Relaxed point defects in TaTe2 (C2/m)

Each is one defect in a periodic cell, named by the atoms that it adds and removes. Nearby atoms may have rearranged, and its site needn't be the most stable one. Unless it was free, the lattice is the bulk crystal's, which may come from another functional.

One Te vacancy (Ta18Te35), relaxed in r2SCAN+rVV10:
53
Lattice="0 -10.9867 0 4.028 16.48 8.7972 -18.9036 -16.48 -8.7105" pbc="T T T"
Ta -18.872 -23.626 -8.672
Ta -18.872 -20.321 -8.672
Te -15.761 -20.107 -5.423
Te -15.761 -12.853 -5.423
Te -10.536 -16.48 -3.285
Te -10.539 -12.821 -3.285
Te -10.539 -9.152 -3.285
Te -6.485 -12.817 -2.66
Te -6.485 -9.156 -2.66
Te -6.482 -5.493 -2.664
Te -13.961 -14.692 -2.626
Te -13.873 -10.987 -2.619
Te -13.961 -7.281 -2.626
Ta -8.524 -14.653 -2.508
Ta -15.915 -12.78 -2.484
Ta -8.523 -10.987 -2.487
Ta -15.915 -9.193 -2.484
Ta -8.524 -7.32 -2.508
Te -2.097 -9.13 -0.144
Te -9.569 -7.337 -0.058
Te -2.247 -5.493 -0.079
Te -9.569 -3.649 -0.058
Te -2.097 -1.856 -0.144
Te -9.594 -10.987 -0.043
Ta -14.867 -10.987 0.085
Ta -7.425 -9.181 0.053
Ta -7.444 -5.493 0.051
Ta -7.425 -1.806 0.053
Te -5.258 0 0.149
Te -12.759 -9.122 0.236
Te -5.299 -7.33 0.156
Te -12.603 -5.493 0.166
Te -5.299 -3.657 0.156
Te -12.759 -1.865 0.236
Ta 1.134 -5.493 2.512
Ta 0.979 -2.098 2.533
Ta 0.979 2.098 2.533
Ta -6.358 -3.653 2.602
Ta -6.322 0 2.599
Ta -6.358 3.653 2.602
Te -1.055 -3.768 2.688
Te -0.787 0 2.721
Te -1.055 3.768 2.688
Te -8.387 -5.493 2.757
Te -8.38 -1.815 2.76
Te -8.38 1.815 2.76
Te -4.315 -1.831 3.374
Te -4.315 1.831 3.374
Te -4.373 5.493 3.408
Te 1.017 1.817 5.372
Te 0.972 5.493 5.438
Te 1.017 9.169 5.372
Ta 2.871 10.987 6.334

One Ta vacancy (Ta17Te36), relaxed in r2SCAN+rVV10:
53
Lattice="0 -10.9867 0 4.028 16.48 8.7972 -18.9036 -16.48 -8.7105" pbc="T T T"
Te -15.711 -20.182 -5.403
Te -15.778 -16.48 -5.372
Te -15.711 -12.778 -5.403
Te -10.545 -16.48 -3.292
Te -10.547 -12.817 -3.294
Te -10.547 -9.156 -3.294
Te -6.501 -12.816 -2.662
Te -6.501 -9.158 -2.662
Te -6.501 -5.493 -2.681
Te -13.945 -14.672 -2.601
Te -13.945 -7.301 -2.601
Ta -8.536 -14.65 -2.505
Ta -16.053 -12.915 -2.509
Ta -8.537 -10.987 -2.503
Ta -16.053 -9.058 -2.509
Ta -8.536 -7.323 -2.505
Ta -16.019 -5.493 -2.465
Te -14.075 -10.987 -2.44
Te -9.603 -10.987 -0.054
Te -2.042 -9.12 -0.143
Te -9.588 -7.336 -0.057
Te -2.286 -5.493 -0.113
Te -9.588 -3.651 -0.057
Te -2.042 -1.866 -0.143
Ta -7.438 -9.168 0.043
Ta 0 -7.056 0
Ta -7.438 -5.493 0.043
Ta 0 -3.931 0
Ta -7.438 -1.819 0.043
Te -5.288 -7.336 0.143
Te -5.288 -3.651 0.143
Te -5.273 0 0.14
Te -12.834 -9.12 0.229
Te -12.589 -5.493 0.2
Te -12.834 -1.866 0.229
Te -0.801 0 2.526
Ta 1.143 -5.493 2.552
Ta -6.34 -3.663 2.591
Ta 1.178 -1.928 2.596
Ta -6.338 0 2.589
Ta 1.178 1.928 2.596
Ta -6.34 3.663 2.591
Te -0.931 -3.685 2.687
Te -8.375 -1.829 2.749
Te -8.375 1.829 2.749
Te -0.931 3.685 2.687
Te -8.375 -5.493 2.767
Te -4.329 -1.831 3.381
Te -4.329 1.831 3.381
Te -4.331 5.493 3.379
Te 0.835 1.792 5.489
Te 0.902 5.493 5.459
Te 0.835 9.195 5.489
